Relaxed crystal structures

NaScCl4 (Pbcn), relaxed in r2SCAN:
{"group": "Pbcn", "cell": {"a": 6.199, "b": 15.449, "c": 6.373}, "sites": [["Na", "4c", 0, 0.1793, 0.25], ["Sc", "4c", 0, 0.429, 0.25], ["Cl", "8d", 0.2257, 0.4499, 0.5734], ["Cl", "8d", 0.2347, 0.3211, 0.1037]]}

SrSeO4 (Pbcn), relaxed in r2SCAN:
{"group": "Pbcn", "cell": {"a": 5.59, "b": 12.652, "c": 4.727}, "sites": [["Sr", "4c", 0, 0.1637, 0.25], ["Se", "4c", 0, 0.4316, 0.25], ["O", "8d", 0.1771, 0.4574, 0.567], ["O", "8d", 0.2023, 0.3401, 0.1377]]}

BaTeO4 (P21/c), no spin, relaxed in r2SCAN:
{"group": "P2_1/n", "cell": {"a": 13.562, "b": 5.035, "c": 5.96, "beta": 93.29}, "sites": [["Ba", "4e", 0.1622, 0.1891, 0.0094], ["Te", "4e", 0.4331, 0.2492, 0.0164], ["O", "4e", 0.4741, 0.569, 0.1875], ["O", "4e", 0.4466, 0.9252, 0.8379], ["O", "4e", 0.3529, 0.1441, 0.2433], ["O", "4e", 0.3276, 0.369, 0.8354]]}
